Relaxed structures from a DFT study of CF4 adsorbed on TiN(111), with a full layer of O in the places of the next N

They can include metastable forms and reference structures, such as a clean host or a free molecule. Learned potentials proposed many of the starting structures, and made any amorphous part.

A slab (CF4N36O24Ti48), relaxed in r2SCAN+rVV10 with the first 48 atoms held:
113
Lattice="10.3475 0 0 -5.1737 8.9612 0 0 0 26" pbc="T T F"
O 1.725 0 5
O 6.898 0 5
O -0.862 1.494 5
O 4.311 1.494 5
O 1.725 2.987 5
O 6.898 2.987 5
O -0.862 4.481 5
O 4.311 4.481 5
O -3.449 5.974 5
O 1.725 5.974 5
O -0.862 7.468 5
O 4.311 7.468 5
Ti 3.449 0 5.95
Ti 8.623 0 5.95
Ti 0.862 1.494 5.95
Ti 6.036 1.494 5.95
Ti -1.725 2.987 5.95
Ti 3.449 2.987 5.95
Ti 0.862 4.481 5.95
Ti 6.036 4.481 5.95
Ti -1.725 5.974 5.95
Ti 3.449 5.974 5.95
Ti -4.311 7.468 5.95
Ti 0.862 7.468 5.95
N 0 0 7.17
N 5.174 0 7.17
N 2.587 1.494 7.17
N 7.761 1.494 7.17
N 0 2.987 7.17
N 5.174 2.987 7.17
N -2.587 4.481 7.17
N 2.587 4.481 7.17
N 0 5.974 7.17
N 5.174 5.974 7.17
N -2.587 7.468 7.17
N 2.587 7.468 7.17
Ti 1.725 0 8.389
Ti 6.898 0 8.389
Ti -0.862 1.494 8.389
Ti 4.311 1.494 8.389
Ti 1.725 2.987 8.389
Ti 6.898 2.987 8.389
Ti -0.862 4.481 8.389
Ti 4.311 4.481 8.389
Ti -3.449 5.974 8.389
Ti 1.725 5.974 8.389
Ti -0.862 7.468 8.389
Ti 4.311 7.468 8.389
N 3.45 0.002 9.609
N 8.623 0.002 9.609
N 0.863 1.495 9.609
N 6.037 1.495 9.609
N -1.724 2.989 9.609
N 3.45 2.989 9.609
N 0.863 4.482 9.609
N 6.037 4.482 9.609
N -1.724 5.975 9.609
N 3.45 5.975 9.609
N -4.311 7.469 9.609
N 0.863 7.469 9.609
Ti 0.001 0.003 10.818
Ti 5.175 0.003 10.819
Ti 2.588 1.496 10.82
Ti 7.762 1.496 10.819
Ti 0.001 2.99 10.819
Ti 5.175 2.99 10.82
Ti -2.586 4.483 10.82
Ti 2.588 4.482 10.82
Ti 0.001 5.976 10.818
Ti 5.175 5.976 10.819
Ti -2.585 7.47 10.819
Ti 2.588 7.47 10.819
N 1.727 0.002 12.058
N 6.899 0.002 12.058
N -0.862 1.496 12.058
N 4.313 1.496 12.059
N 1.726 2.99 12.059
N 6.899 2.989 12.059
N -0.861 4.483 12.059
N 4.313 4.483 12.059
N -3.448 5.976 12.058
N 1.725 5.976 12.058
N -0.861 7.47 12.058
N 4.312 7.469 12.057
Ti 3.455 0.013 13.304
Ti 8.627 0.012 13.299
Ti 0.869 1.507 13.3
Ti 6.042 1.506 13.302
Ti -1.718 2.998 13.304
Ti 3.456 2.999 13.302
Ti 0.869 4.493 13.303
Ti 6.043 4.492 13.303
Ti -1.718 5.985 13.302
Ti 3.457 5.986 13.304
Ti -4.303 7.478 13.299
Ti 0.869 7.479 13.303
O 0 0.001 14.218
O 5.174 0 14.228
O 2.586 1.494 14.229
O 7.762 1.494 14.229
O 0.001 2.989 14.228
O 5.174 2.988 14.229
O -2.586 4.482 14.228
O 2.587 4.483 14.228
O 0.001 5.975 14.228
O 5.174 5.976 14.229
O -2.586 7.469 14.226
O 2.585 7.468 14.225
F -4.25 8.036 16.838
F 3.953 8.328 16.804
F 0.102 1.075 16.93
C 5.099 8.776 17.295
F 5.067 8.703 18.617

A slab (CF4N36O24Ti48), relaxed in r2SCAN+rVV10 with the first 48 atoms held:
113
Lattice="10.3475 0 0 -5.1737 8.9612 0 0 0 26" pbc="T T F"
O 1.725 0 5
O 6.898 0 5
O -0.862 1.494 5
O 4.311 1.494 5
O 1.725 2.987 5
O 6.898 2.987 5
O -0.862 4.481 5
O 4.311 4.481 5
O -3.449 5.974 5
O 1.725 5.974 5
O -0.862 7.468 5
O 4.311 7.468 5
Ti 3.449 0 5.95
Ti 8.623 0 5.95
Ti 0.862 1.494 5.95
Ti 6.036 1.494 5.95
Ti -1.725 2.987 5.95
Ti 3.449 2.987 5.95
Ti 0.862 4.481 5.95
Ti 6.036 4.481 5.95
Ti -1.725 5.974 5.95
Ti 3.449 5.974 5.95
Ti -4.311 7.468 5.95
Ti 0.862 7.468 5.95
N 0 0 7.17
N 5.174 0 7.17
N 2.587 1.494 7.17
N 7.761 1.494 7.17
N 0 2.987 7.17
N 5.174 2.987 7.17
N -2.587 4.481 7.17
N 2.587 4.481 7.17
N 0 5.974 7.17
N 5.174 5.974 7.17
N -2.587 7.468 7.17
N 2.587 7.468 7.17
Ti 1.725 0 8.389
Ti 6.898 0 8.389
Ti -0.862 1.494 8.389
Ti 4.311 1.494 8.389
Ti 1.725 2.987 8.389
Ti 6.898 2.987 8.389
Ti -0.862 4.481 8.389
Ti 4.311 4.481 8.389
Ti -3.449 5.974 8.389
Ti 1.725 5.974 8.389
Ti -0.862 7.468 8.389
Ti 4.311 7.468 8.389
N 3.45 0.002 9.609
N 8.624 0.002 9.609
N 0.863 1.495 9.609
N 6.037 1.495 9.609
N -1.724 2.988 9.609
N 3.45 2.989 9.609
N 0.863 4.482 9.609
N 6.037 4.482 9.609
N -1.724 5.976 9.609
N 3.45 5.976 9.609
N -4.31 7.469 9.609
N 0.863 7.469 9.609
Ti 0.001 0.003 10.819
Ti 5.175 0.003 10.82
Ti 2.588 1.496 10.82
Ti 7.762 1.496 10.82
Ti 0.001 2.99 10.819
Ti 5.175 2.989 10.819
Ti -2.585 4.483 10.819
Ti 2.588 4.483 10.819
Ti 0.002 5.977 10.82
Ti 5.175 5.977 10.818
Ti -2.585 7.47 10.819
Ti 2.588 7.471 10.819
N 1.726 0.003 12.058
N 6.9 0.002 12.059
N -0.861 1.496 12.059
N 4.313 1.496 12.059
N 1.726 2.99 12.059
N 6.9 2.989 12.058
N -0.861 4.483 12.059
N 4.312 4.482 12.057
N -3.447 5.977 12.057
N 1.726 5.976 12.058
N -0.861 7.47 12.059
N 4.312 7.471 12.057
Ti 3.457 0.012 13.302
Ti 8.629 0.012 13.304
Ti 0.869 1.506 13.302
Ti 6.043 1.505 13.302
Ti -1.717 2.999 13.302
Ti 3.457 2.999 13.304
Ti 0.869 4.492 13.303
Ti 6.045 4.491 13.299
Ti -1.718 5.987 13.304
Ti 3.454 5.986 13.3
Ti -4.304 7.482 13.3
Ti 0.869 7.48 13.302
O 0.001 0.002 14.227
O 5.175 0.002 14.229
O 2.587 1.496 14.228
O 7.762 1.495 14.228
O 0.001 2.989 14.228
O 5.174 2.99 14.229
O -2.586 4.482 14.227
O 2.588 4.482 14.227
O 0 5.975 14.228
O 5.175 5.976 14.217
O -2.588 7.468 14.229
O 2.589 7.468 14.229
F 6.184 5.224 16.853
F 4.037 5.499 16.863
F 5.348 7.221 16.853
C 5.191 5.982 17.295
F 5.198 5.986 18.619

A slab (CF4N36O24Ti48), relaxed in rev-vdW-DF2 with the first 48 atoms held:
113
Lattice="10.362 0 0 -5.181 8.9737 0 0 0 26.0364" pbc="T T F"
O 1.727 0 5.007
O 6.908 0 5.007
O -0.863 1.496 5.007
O 4.317 1.496 5.007
O 1.727 2.991 5.007
O 6.908 2.991 5.007
O -0.863 4.487 5.007
O 4.317 4.487 5.007
O -3.454 5.982 5.007
O 1.727 5.982 5.007
O -0.863 7.479 5.007
O 4.317 7.479 5.007
Ti 3.454 0 5.958
Ti 8.635 0 5.958
Ti 0.863 1.496 5.958
Ti 6.045 1.496 5.958
Ti -1.727 2.991 5.958
Ti 3.454 2.991 5.958
Ti 0.863 4.487 5.958
Ti 6.045 4.487 5.958
Ti -1.727 5.982 5.958
Ti 3.454 5.982 5.958
Ti -4.317 7.479 5.958
Ti 0.863 7.479 5.958
N 0 0 7.18
N 5.181 0 7.18
N 2.591 1.496 7.18
N 7.772 1.496 7.18
N 0 2.991 7.18
N 5.181 2.991 7.18
N -2.591 4.487 7.18
N 2.591 4.487 7.18
N 0 5.982 7.18
N 5.181 5.982 7.18
N -2.591 7.479 7.18
N 2.591 7.479 7.18
Ti 1.727 0 8.401
Ti 6.908 0 8.401
Ti -0.863 1.496 8.401
Ti 4.317 1.496 8.401
Ti 1.727 2.991 8.401
Ti 6.908 2.991 8.401
Ti -0.863 4.487 8.401
Ti 4.317 4.487 8.401
Ti -3.454 5.982 8.401
Ti 1.727 5.982 8.401
Ti -0.863 7.479 8.401
Ti 4.317 7.479 8.401
N 3.455 0.002 9.622
N 8.636 0.002 9.622
N 0.864 1.497 9.622
N 6.045 1.497 9.622
N -1.726 2.993 9.622
N 3.455 2.993 9.622
N 0.865 4.488 9.622
N 6.045 4.488 9.622
N -1.726 5.984 9.622
N 3.455 5.984 9.622
N -4.317 7.48 9.622
N 0.864 7.48 9.622
Ti 0.001 0.003 10.834
Ti 5.183 0.003 10.834
Ti 2.592 1.499 10.834
Ti 7.773 1.498 10.834
Ti 0.001 2.994 10.835
Ti 5.182 2.994 10.835
Ti -2.589 4.489 10.834
Ti 2.592 4.49 10.835
Ti 0.002 5.985 10.834
Ti 5.182 5.985 10.834
Ti -2.589 7.481 10.833
Ti 2.592 7.481 10.835
N 1.728 0.003 12.072
N 6.909 0.002 12.073
N -0.862 1.498 12.073
N 4.319 1.498 12.072
N 1.728 2.994 12.073
N 6.909 2.994 12.073
N -0.862 4.489 12.073
N 4.319 4.489 12.073
N -3.453 5.984 12.072
N 1.728 5.985 12.073
N -0.862 7.481 12.072
N 4.318 7.48 12.073
Ti 3.461 0.011 13.316
Ti 8.641 0.011 13.319
Ti 0.87 1.506 13.32
Ti 6.051 1.507 13.319
Ti -1.721 3.002 13.319
Ti 3.46 3.002 13.319
Ti 0.87 4.498 13.319
Ti 6.051 4.498 13.32
Ti -1.72 5.992 13.315
Ti 3.46 5.993 13.319
Ti -4.313 7.489 13.315
Ti 0.869 7.489 13.32
O -2.59 7.48 14.247
O 0.001 0.001 14.253
O 5.182 0.002 14.253
O 2.591 1.496 14.255
O 7.772 1.497 14.254
O 0.001 2.992 14.255
O 5.182 2.993 14.255
O -2.59 4.488 14.254
O 2.591 4.488 14.255
O 0 5.985 14.255
O 5.183 5.984 14.255
O 2.591 7.48 14.255
F -2.487 6.23 17.026
F -3.748 8.012 17.022
F -1.574 8.213 17.023
C -2.603 7.486 17.468
F -2.604 7.489 18.803

A slab (CF4N36O24Ti48), relaxed in vdW-DF2 with the first 48 atoms held:
113
Lattice="10.6041 0 0 -5.3021 9.1834 0 0 0 26.6448" pbc="T T F"
O 1.768 0 5.124
O 7.069 0 5.124
O -0.883 1.531 5.124
O 4.418 1.531 5.124
O 1.768 3.061 5.124
O 7.069 3.061 5.124
O -0.883 4.592 5.124
O 4.418 4.592 5.124
O -3.535 6.122 5.124
O 1.768 6.122 5.124
O -0.883 7.653 5.124
O 4.418 7.653 5.124
Ti 3.534 0 6.098
Ti 8.837 0 6.098
Ti 0.883 1.531 6.098
Ti 6.186 1.531 6.098
Ti -1.768 3.061 6.098
Ti 3.534 3.061 6.098
Ti 0.883 4.592 6.098
Ti 6.186 4.592 6.098
Ti -1.768 6.122 6.098
Ti 3.534 6.122 6.098
Ti -4.418 7.653 6.098
Ti 0.883 7.653 6.098
N 0 0 7.348
N 5.302 0 7.348
N 2.651 1.531 7.348
N 7.953 1.531 7.348
N 0 3.061 7.348
N 5.302 3.061 7.348
N -2.651 4.592 7.348
N 2.651 4.592 7.348
N 0 6.122 7.348
N 5.302 6.122 7.348
N -2.651 7.653 7.348
N 2.651 7.653 7.348
Ti 1.768 0 8.597
Ti 7.069 0 8.597
Ti -0.883 1.531 8.597
Ti 4.418 1.531 8.597
Ti 1.768 3.061 8.597
Ti 7.069 3.061 8.597
Ti -0.883 4.592 8.597
Ti 4.418 4.592 8.597
Ti -3.535 6.122 8.597
Ti 1.768 6.122 8.597
Ti -0.883 7.653 8.597
Ti 4.418 7.653 8.597
N 3.535 0.001 9.846
N 8.837 0.001 9.847
N 0.884 1.532 9.847
N 6.186 1.532 9.847
N -1.767 3.062 9.847
N 3.535 3.062 9.847
N 0.884 4.593 9.847
N 6.186 4.593 9.847
N -1.767 6.123 9.847
N 3.535 6.123 9.847
N -4.418 7.654 9.846
N 0.884 7.654 9.847
Ti 0 0.001 11.085
Ti 5.303 0.001 11.085
Ti 2.651 1.532 11.085
Ti 7.953 1.531 11.084
Ti 0 3.063 11.086
Ti 5.302 3.062 11.086
Ti -2.651 4.592 11.085
Ti 2.651 4.592 11.085
Ti 0.001 6.123 11.085
Ti 5.302 6.122 11.085
Ti -2.651 7.654 11.083
Ti 2.652 7.654 11.086
N 1.768 0.004 12.348
N 4.42 1.533 12.35
N -3.534 6.124 12.349
N -0.881 7.656 12.348
N 7.07 0.003 12.35
N -0.883 1.533 12.35
N 1.769 3.063 12.351
N 7.071 3.063 12.35
N -0.882 4.594 12.35
N 4.42 4.594 12.351
N 1.768 6.125 12.351
N 4.419 7.655 12.35
Ti 3.545 0.018 13.634
Ti 8.847 0.018 13.638
Ti 0.894 1.548 13.64
Ti 6.196 1.548 13.637
Ti -1.758 3.079 13.638
Ti 3.544 3.079 13.637
Ti 0.894 4.609 13.637
Ti 6.195 4.61 13.641
Ti -1.757 6.138 13.632
Ti 3.544 6.139 13.637
Ti -4.41 7.671 13.632
Ti 0.893 7.67 13.641
O 0.001 0.003 14.56
O 5.303 0.003 14.56
O 2.652 1.532 14.562
O 7.954 1.533 14.562
O 0.001 3.063 14.562
O 5.304 3.064 14.562
O -2.65 4.594 14.561
O 2.652 4.594 14.562
O 0 6.126 14.562
O 5.305 6.125 14.562
O -2.65 7.656 14.551
O 2.652 7.656 14.562
F -2.472 6.404 17.322
F -3.855 8.125 17.314
F -1.673 8.463 17.321
C -2.668 7.665 17.768
F -2.673 7.667 19.117
